Relaxed structures: Fm-3m Au(111) on Cmcm SrSn(010)

6 cells of Au(111) on 2 of SrSn(010), with [1-21] along [100]; the film is strained by +3.2% and +0.7% in the plane and −2.6% along its normal. The learned potential PET-MAD placed the film on the substrate, for up to three pairs of terminations. DFT then relaxed up to 6 Å on each side of the interface, with the rest of the substrate held and the rest of the film rigid, and the same atoms of each slab alone.

The interface (Au30Sn8Sr8), relaxed in r2SCAN+rVV10:
46
Lattice="0 5.0708 0 -8.9991 0 0 0 0 34.56" pbc="T T F"
Sr -7.873 2.539 6.898
Sr -3.373 2.539 6.898
Sn -5.625 0.001 7.409
Sn -1.125 0.001 7.409
Sn -7.873 0.001 9.365
Sn -3.374 0.001 9.365
Sr -5.625 2.537 10.073
Sr -1.126 2.537 10.073
Sr -7.871 5.059 12.792
Sr -3.372 5.066 12.794
Sn -5.62 2.525 13.46
Sn -1.123 2.525 13.46
Sn -7.87 2.507 15.449
Sn -3.371 2.543 15.453
Sr -5.619 5.058 15.912
Sr -1.121 5.055 15.909
Au -3.353 1.108 18.061
Au -7.856 3.948 18.058
Au -6.431 1.388 18.443
Au -0.281 1.377 18.439
Au -4.784 3.648 18.444
Au -1.909 3.649 18.456
Au -4.813 0.477 20.626
Au -1.886 0.477 20.632
Au -7.848 0.423 20.698
Au -6.372 3.043 20.722
Au -0.318 3.037 20.723
Au -3.35 2.949 20.775
Au -7.848 2.171 22.995
Au -4.848 2.171 22.995
Au -1.848 2.171 22.995
Au -6.348 4.706 22.995
Au -3.348 4.706 22.995
Au -0.348 4.706 22.995
Au -6.348 1.332 25.298
Au -3.348 1.332 25.298
Au -0.348 1.332 25.298
Au -7.848 3.867 25.298
Au -4.848 3.867 25.298
Au -1.848 3.867 25.298
Au -7.847 0.496 27.653
Au -4.847 0.496 27.653
Au -1.848 0.496 27.653
Au -6.347 3.031 27.653
Au -3.347 3.031 27.653
Au -0.348 3.031 27.653

The strained slab of Fm-3m Au(111) alone (Au30), relaxed in r2SCAN+rVV10:
30
Lattice="0 5.0708 0 -8.9991 0 0 0 0 22.4" pbc="T T F"
Au -6.342 1.282 6.566
Au -3.343 1.28 6.566
Au -0.344 1.28 6.567
Au -7.842 3.817 6.566
Au -4.843 3.817 6.565
Au -1.845 3.815 6.566
Au -7.844 0.464 8.892
Au -4.845 0.462 8.892
Au -1.845 0.462 8.892
Au -6.344 2.998 8.892
Au -3.345 2.997 8.892
Au -0.345 2.999 8.892
Au -7.845 2.161 11.199
Au -4.845 2.161 11.199
Au -1.846 2.161 11.199
Au -6.345 4.696 11.199
Au -3.345 4.696 11.199
Au -0.346 4.696 11.199
Au -6.345 1.322 13.502
Au -3.346 1.322 13.502
Au -0.346 1.322 13.502
Au -7.845 3.857 13.502
Au -4.846 3.857 13.502
Au -1.846 3.857 13.502
Au -7.845 0.486 15.857
Au -4.845 0.486 15.857
Au -1.845 0.486 15.857
Au -6.345 3.021 15.857
Au -3.345 3.021 15.857
Au -0.345 3.021 15.857
